Relaxed surfaces of Th2Pd2Au (P4/mbm)

Miller indices refer to the conventional cell with roughly a = 7.8 Å, c = 3.9 Å. A slab's termination, or an adsorbate's site, needn't be the most stable one. Unless it was free, the lattice is the bulk crystal's, which may come from another functional.

A (201) slab with H added as an adsorbate (8 Au, 1 H, 16 Pd and 16 Th atoms), relaxed in RPBE with the first 20 atoms held:
41
Lattice="7.8193 0 0 0 11.038 0 0 0 25.2992" pbc="T T F"
Pd 6.739 2.139 6.714
Pd 4.99 7.658 6.714
Th 5.117 4.435 7.051
Th 6.612 9.954 7.051
Au 3.855 1.629 7.672
Th 1.387 3.672 7.714
Au 0.055 7.148 7.672
Th 2.522 9.191 7.714
Pd 1.025 0.597 7.82
Pd 2.885 6.116 7.82
Pd 6.815 4.788 9.263
Pd 4.914 10.307 9.263
Th 6.458 1.75 9.605
Th 5.271 7.269 9.605
Au 3.961 4.235 10.09
Au 7.768 9.754 10.09
Th 2.456 0.93 10.427
Th 1.454 6.449 10.427
Pd 1.016 3.445 10.692
Pd 2.893 8.964 10.692
Pd 4.927 1.974 12.129
Pd 6.797 7.525 12.101
Th 6.366 4.501 12.357
Th 5.329 10.035 12.37
Au 3.89 6.807 12.766
Au 0.028 1.369 12.873
Th 2.547 3.677 13.193
Th 1.371 9.235 13.189
Pd 1.037 6.213 13.475
Pd 2.868 0.674 13.573
Pd 6.798 10.227 14.87
Pd 4.925 4.8 14.95
Au 0 3.961 15.095
Th 6.434 7.23 15.066
Au 3.948 9.322 15.117
Th 5.367 1.754 15.194
Th 2.679 6.478 15.744
Th 1.113 0.983 15.87
Pd 2.822 3.249 16.051
Pd 1.092 8.777 16.077
H 6.941 1.469 16.819

A (201) slab with H added as an adsorbate (8 Au, 1 H, 16 Pd and 16 Th atoms), relaxed in RPBE with the first 20 atoms held:
41
Lattice="7.8193 0 0 0 11.038 0 0 0 25.2992" pbc="T T F"
Pd 6.739 2.139 6.714
Pd 4.99 7.658 6.714
Th 5.117 4.435 7.051
Th 6.612 9.954 7.051
Au 3.855 1.629 7.672
Th 1.387 3.672 7.714
Au 0.055 7.148 7.672
Th 2.522 9.191 7.714
Pd 1.025 0.597 7.82
Pd 2.885 6.116 7.82
Pd 6.815 4.788 9.263
Pd 4.914 10.307 9.263
Th 6.458 1.75 9.605
Th 5.271 7.269 9.605
Au 3.961 4.235 10.09
Au 7.768 9.754 10.09
Th 2.456 0.93 10.427
Th 1.454 6.449 10.427
Pd 1.016 3.445 10.692
Pd 2.893 8.964 10.692
Pd 4.932 2.002 12.092
Pd 6.78 7.515 12.12
Th 6.369 4.522 12.377
Th 5.354 10.021 12.385
Au 0.041 1.241 12.745
Au 3.856 6.791 12.754
Th 2.566 3.695 13.187
Th 1.355 9.222 13.204
Pd 2.929 0.656 13.519
Pd 1.008 6.179 13.487
Pd 4.941 4.857 14.964
Pd 6.751 10.373 14.967
Th 5.323 1.794 15.067
Au 7.799 3.818 15.111
Au 3.944 9.294 15.142
Th 6.489 7.275 15.174
Th 1.244 0.969 15.747
Th 2.581 6.516 15.776
Pd 2.843 3.321 16.071
Pd 1.086 9.004 16.148
H 0.476 7.191 16.768

A (201) slab with CO added as an adsorbate (8 Au, 1 C, 1 O, 16 Pd and 16 Th atoms), relaxed in RPBE with the first 20 atoms held:
42
Lattice="7.8193 0 0 0 11.038 0 0 0 25.2992" pbc="T T F"
Pd 6.739 2.139 6.714
Pd 4.99 7.658 6.714
Th 5.117 4.435 7.051
Th 6.612 9.954 7.051
Au 3.855 1.629 7.672
Th 1.387 3.672 7.714
Au 0.055 7.148 7.672
Th 2.522 9.191 7.714
Pd 1.025 0.597 7.82
Pd 2.885 6.116 7.82
Pd 6.815 4.788 9.263
Pd 4.914 10.307 9.263
Th 6.458 1.75 9.605
Th 5.271 7.269 9.605
Au 3.961 4.235 10.09
Au 7.768 9.754 10.09
Th 2.456 0.93 10.427
Th 1.454 6.449 10.427
Pd 1.016 3.445 10.692
Pd 2.893 8.964 10.692
Pd 4.937 1.998 12.087
Pd 6.778 7.521 12.125
Th 6.353 4.536 12.38
Th 5.353 10.009 12.376
Au 0.037 1.236 12.719
Au 3.873 6.735 12.675
Th 2.557 3.693 13.189
Th 1.346 9.22 13.202
Pd 1.019 6.163 13.422
Pd 2.905 0.675 13.495
Pd 4.91 4.782 14.928
Pd 6.788 10.381 14.924
Th 5.315 1.771 15.05
Au 7.795 3.791 15.088
Au 3.992 9.405 15.151
Th 6.472 7.238 15.365
Th 1.257 0.981 15.783
Th 2.467 6.531 15.89
Pd 2.848 3.276 16.078
Pd 1.234 9.206 16.149
C 0.558 7.235 17.053
O 7.179 7.198 17.564

A (201) slab with CO added as an adsorbate (8 Au, 1 C, 1 O, 16 Pd and 16 Th atoms), relaxed in RPBE with the first 20 atoms held:
42
Lattice="7.8193 0 0 0 11.038 0 0 0 25.2992" pbc="T T F"
Pd 6.739 2.139 6.714
Pd 4.99 7.658 6.714
Th 5.117 4.435 7.051
Th 6.612 9.954 7.051
Au 3.855 1.629 7.672
Th 1.387 3.672 7.714
Au 0.055 7.148 7.672
Th 2.522 9.191 7.714
Pd 1.025 0.597 7.82
Pd 2.885 6.116 7.82
Pd 6.815 4.788 9.263
Pd 4.914 10.307 9.263
Th 6.458 1.75 9.605
Th 5.271 7.269 9.605
Au 3.961 4.235 10.09
Au 7.768 9.754 10.09
Th 2.456 0.93 10.427
Th 1.454 6.449 10.427
Pd 1.016 3.445 10.692
Pd 2.893 8.964 10.692
Pd 4.914 2.012 12.091
Pd 6.796 7.525 12.116
Th 5.356 10.047 12.344
Th 6.379 4.537 12.38
Au 0.042 1.269 12.738
Au 3.889 6.718 12.664
Th 2.53 3.723 13.195
Th 1.377 9.183 13.198
Pd 2.893 0.658 13.493
Pd 1.04 6.189 13.546
Pd 4.902 4.678 14.891
Pd 6.796 10.399 14.904
Th 5.29 1.742 15.06
Au 7.787 3.805 15.118
Th 6.283 7.325 15.197
Au 3.936 9.602 15.229
Th 1.244 0.946 15.754
Th 2.716 6.451 16.047
Pd 1.035 8.848 15.995
Pd 2.814 3.215 16.108
C 4.655 7.788 16.77
O 3.79 7.578 17.728

A (201) slab with CO added as an adsorbate (8 Au, 1 C, 1 O, 16 Pd and 16 Th atoms), relaxed in RPBE with the first 20 atoms held:
42
Lattice="7.8193 0 0 0 11.038 0 0 0 25.2992" pbc="T T F"
Pd 6.739 2.139 6.714
Pd 4.99 7.658 6.714
Th 5.117 4.435 7.051
Th 6.612 9.954 7.051
Au 3.855 1.629 7.672
Th 1.387 3.672 7.714
Au 0.055 7.148 7.672
Th 2.522 9.191 7.714
Pd 1.025 0.597 7.82
Pd 2.885 6.116 7.82
Pd 6.815 4.788 9.263
Pd 4.914 10.307 9.263
Th 6.458 1.75 9.605
Th 5.271 7.269 9.605
Au 3.961 4.235 10.09
Au 7.768 9.754 10.09
Th 2.456 0.93 10.427
Th 1.454 6.449 10.427
Pd 1.016 3.445 10.692
Pd 2.893 8.964 10.692
Pd 4.939 1.993 12.091
Pd 6.799 7.514 12.119
Th 6.357 4.536 12.39
Th 5.356 9.995 12.381
Au 0.036 1.192 12.71
Au 3.885 6.733 12.666
Th 2.567 3.684 13.183
Th 1.378 9.203 13.21
Pd 1.044 6.159 13.426
Pd 2.908 0.668 13.503
Pd 4.928 4.8 14.936
Pd 6.756 10.387 14.949
Th 5.319 1.772 15.048
Au 7.801 3.8 15.09
Au 3.958 9.384 15.185
Th 6.542 7.274 15.327
Th 1.228 0.989 15.767
Th 2.483 6.444 15.949
Pd 2.865 3.254 16.07
Pd 1.199 9.171 16.121
C 0.346 7.201 17.008
O 1.251 6.844 17.878

A (201) slab (8 Au, 16 Pd and 16 Th atoms), relaxed in RPBE with the first 20 atoms held:
40
Lattice="7.8193 0 0 0 11.038 0 0 0 25.2992" pbc="T T F"
Pd 6.739 2.139 6.714
Pd 4.99 7.658 6.714
Th 5.117 4.435 7.051
Th 6.612 9.954 7.051
Au 3.855 1.629 7.672
Th 1.387 3.672 7.714
Au 0.055 7.148 7.672
Th 2.522 9.191 7.714
Pd 1.025 0.597 7.82
Pd 2.885 6.116 7.82
Pd 6.815 4.788 9.263
Pd 4.914 10.307 9.263
Th 6.458 1.75 9.605
Th 5.271 7.269 9.605
Au 3.961 4.235 10.09
Au 7.768 9.754 10.09
Th 2.456 0.93 10.427
Th 1.454 6.449 10.427
Pd 1.016 3.445 10.692
Pd 2.893 8.964 10.692
Pd 4.928 1.992 12.105
Pd 6.805 7.514 12.105
Th 6.369 4.51 12.376
Th 5.361 10.029 12.378
Au 3.867 6.77 12.745
Au 0.046 1.264 12.757
Th 2.554 3.7 13.192
Th 1.358 9.22 13.193
Pd 2.903 0.662 13.536
Pd 1.011 6.182 13.533
Pd 4.935 4.845 14.98
Pd 6.799 10.366 14.981
Th 5.299 1.775 15.084
Au 7.769 3.828 15.126
Th 6.436 7.291 15.086
Au 3.966 9.343 15.126
Th 1.208 1.017 15.755
Th 2.706 6.534 15.753
Pd 2.825 3.31 16.087
Pd 1.085 8.825 16.087
